Relaxed structures from a DFT study of these cases, among others:
- the reaction AlBr* + F* + HBr(g) → AlBr2* + HF(g) at a top Al atom (originally bonded to 5 F) on amorphous AlF3
- the reaction AlBr2* + F* → Al vacancy + AlFBr2(g) at a top Al atom (originally bonded to 5 F) on amorphous AlF3
- the reaction Al* + 3 F* → Al vacancy + AlF3(g) at a top Al atom (originally bonded to 5 F) on amorphous AlF3
- the reaction Al* + 3 F* + 2 HBr(g) → Al vacancy + AlFBr2(g) + 2 HF(g) at a top Al atom (originally bonded to 5 F) on amorphous AlF3
- gaseous AlFBr2
- the reaction AlBr* + F* + SiBr4(g) → AlBr2* + SiFBr3(g) at a top Al atom (originally bonded to 5 F) on amorphous AlF3
- the reaction Al* + 3 F* + 2 SiBr4(g) → Al vacancy + AlFBr2(g) + 2 SiFBr3(g) at a top Al atom (originally bonded to 5 F) on amorphous AlF3
- a top Al atom (originally bonded to 5 F) carrying 1 Br (the surface has 1 F fewer) on amorphous AlF3

They can include metastable forms and reference structures, such as a clean host or a free molecule. Learned potentials proposed many of the starting structures, and made any amorphous part.

A slab (Al26Br2F76), relaxed in r2SCAN+rVV10 with the first 46 atoms held:
104
Lattice="11.8 0 0 0 11.8 0 0 0 30" pbc="T T F"
F 4.232 4.825 6
F 7.532 1.779 6.13
F 10.342 5.325 6.443
F 2.016 9.974 6.829
F 7.903 9.888 6.899
Al 4.697 4.267 7.444
F 6.122 3.341 7.53
Al 11.364 5.458 7.707
F 3.71 11.646 7.723
Al 7.35 1.844 7.753
F 1.009 4.67 7.779
F 11.747 7.155 7.963
F 8.115 0.281 8.149
F 3.412 3.431 8.271
Al 2.283 10.611 8.316
F 5.844 1.202 8.478
F 8.47 3.032 8.482
Al 7.776 10.323 8.475
F 5.192 5.487 8.572
F 8.336 5.902 8.649
F 10.634 9.55 8.709
F 6.002 10.549 8.81
F 1.229 0.101 8.916
F 10.462 4.67 9.047
F 7.917 8.578 9.028
F 1.334 9.37 9.172
Al 4.735 11.797 9.189
F 10.519 0.716 9.45
Al 11.653 8.364 9.37
F 3.644 1.397 9.634
Al 8.75 4.389 9.651
F 3.485 10.546 9.693
F 10.215 7.314 9.765
F 1.349 2.265 10.023
F 6.98 4.283 10.031
F 1.316 7.132 9.981
Al 8.42 7.184 9.966
Al 3.026 3.008 10.056
Al 0.193 0.911 10.197
F 8.186 10.702 10.195
F 4.612 3.821 10.345
F 2.213 4.594 10.252
F 6.625 6.798 10.317
F 7.722 1.379 10.414
Al 5.566 5.362 10.387
F 4.015 6.357 10.532
F 5.321 0.185 10.875
F 8.835 5.691 10.904
F 9.293 3.333 10.987
Al 2.296 6.215 11.125
F 11.473 8.997 11.104
F 0.554 11.397 11.33
Al 8.419 0.202 11.385
F 11.207 1.858 11.514
F 8.621 8.199 11.454
F 3.24 2.478 11.795
F 9.917 11.11 11.838
F 0.731 5.868 11.918
F 5.258 9.762 12.041
F 5.866 5.06 12.162
F 2.47 7.543 12.32
F 3.089 5.125 12.427
Al 11.419 10.198 12.421
F 11.087 4.195 12.532
F 7.096 11.563 12.485
F 3.421 11.694 12.535
F 8.94 1.411 12.605
Al 10.042 2.79 12.553
F 5.314 7.337 12.632
Al 5.27 11.475 12.594
F 10.185 6.677 12.874
F 7.685 6.565 13.038
F 1.353 1.779 13.053
F 1.101 9.465 13.088
Al 8.87 7.925 13.21
Al 3.152 1.533 13.322
F 10.163 9.194 13.326
F 4.973 1.294 13.422
Al 11.599 5.669 13.412
F 7.367 8.977 13.468
F 8.916 3.77 13.632
Al 5.498 8.847 13.603
Al 6.094 6.053 13.674
F 11.62 11.432 13.779
F 10.918 2.127 13.998
Al 2.042 8.183 14.04
F 3.747 8.846 13.965
Al 2.983 4.907 14.121
F 0.507 7.151 14.05
F 1.231 4.689 14.167
F 5.48 10.587 14.184
F 3.232 3.148 14.259
F 4.715 5.15 14.401
Al 0.52 1.082 14.489
F 2.389 0.715 14.726
F 7.108 5.025 14.748
F 2.793 6.55 14.688
F 10.642 5.096 14.808
F 5.872 7.501 14.816
Al 8.873 4.822 15.115
F 1.737 8.865 15.523
Br 8.97 7.313 15.618
F 0.287 1.267 16.099
Br 8.857 3.605 16.988

A slab (Al26Br2F76), relaxed in r2SCAN+rVV10 with the first 46 atoms held:
104
Lattice="11.8 0 0 0 11.8 0 0 0 30" pbc="T T F"
F 4.232 4.825 6
F 7.532 1.779 6.13
F 10.342 5.325 6.443
F 2.016 9.974 6.829
F 7.903 9.888 6.899
Al 4.697 4.267 7.444
F 6.122 3.341 7.53
Al 11.364 5.458 7.707
F 3.71 11.646 7.723
Al 7.35 1.844 7.753
F 1.009 4.67 7.779
F 11.747 7.155 7.963
F 8.115 0.281 8.149
F 3.412 3.431 8.271
Al 2.283 10.611 8.316
F 5.844 1.202 8.478
F 8.47 3.032 8.482
Al 7.776 10.323 8.475
F 5.192 5.487 8.572
F 8.336 5.902 8.649
F 10.634 9.55 8.709
F 6.002 10.549 8.81
F 1.229 0.101 8.916
F 10.462 4.67 9.047
F 7.917 8.578 9.028
F 1.334 9.37 9.172
Al 4.735 11.797 9.189
F 10.519 0.716 9.45
Al 11.653 8.364 9.37
F 3.644 1.397 9.634
Al 8.75 4.389 9.651
F 3.485 10.546 9.693
F 10.215 7.314 9.765
F 1.349 2.265 10.023
F 6.98 4.283 10.031
F 1.316 7.132 9.981
Al 8.42 7.184 9.966
Al 3.026 3.008 10.056
Al 0.193 0.911 10.197
F 8.186 10.702 10.195
F 4.612 3.821 10.345
F 2.213 4.594 10.252
F 6.625 6.798 10.317
F 7.722 1.379 10.414
Al 5.566 5.362 10.387
F 4.015 6.357 10.532
F 5.341 0.233 10.86
F 8.832 5.691 10.904
F 9.321 3.334 10.995
Al 2.285 6.21 11.128
F 11.481 8.975 11.108
F 0.54 11.401 11.324
Al 8.443 0.188 11.353
F 8.599 8.221 11.439
F 11.27 1.923 11.494
F 3.238 2.508 11.797
F 9.923 11.036 11.787
F 0.713 5.831 11.934
F 5.308 9.843 12.016
F 5.827 5.135 12.19
F 2.455 7.552 12.298
F 3.07 5.137 12.44
Al 11.41 10.186 12.414
F 9.081 1.313 12.549
F 7.122 11.619 12.485
F 3.458 11.741 12.537
Al 10.089 2.755 12.555
F 5.302 7.424 12.635
Al 5.302 11.556 12.581
F 10.965 4.256 12.698
F 10.188 6.742 12.804
F 1.382 1.715 13.037
F 7.644 6.586 13.03
F 1.124 9.511 13.049
Al 8.853 7.944 13.187
Al 3.172 1.572 13.327
F 4.996 1.373 13.407
Al 11.564 5.761 13.447
F 10.159 9.194 13.352
F 7.387 9.008 13.487
Al 5.476 8.954 13.582
Al 6.051 6.185 13.728
F 11.61 11.416 13.772
F 3.706 8.982 13.861
F 11.003 2.108 13.989
F 0.51 7.246 14.014
Al 2.054 8.25 14.006
Br 8.337 3.559 14.104
Al 2.966 4.962 14.136
F 1.199 4.78 14.228
F 5.489 10.676 14.17
F 3.197 3.198 14.261
F 4.717 5.192 14.42
Al 0.563 1.033 14.497
F 2.814 6.626 14.659
F 2.438 0.753 14.752
F 5.753 7.711 14.833
F 10.573 5.452 14.91
F 8.954 7.345 14.907
F 7.024 5.698 15.18
Al 8.83 5.608 15.432
F 1.755 8.925 15.495
F 0.289 1.165 16.105
Br 8.981 5.32 17.639
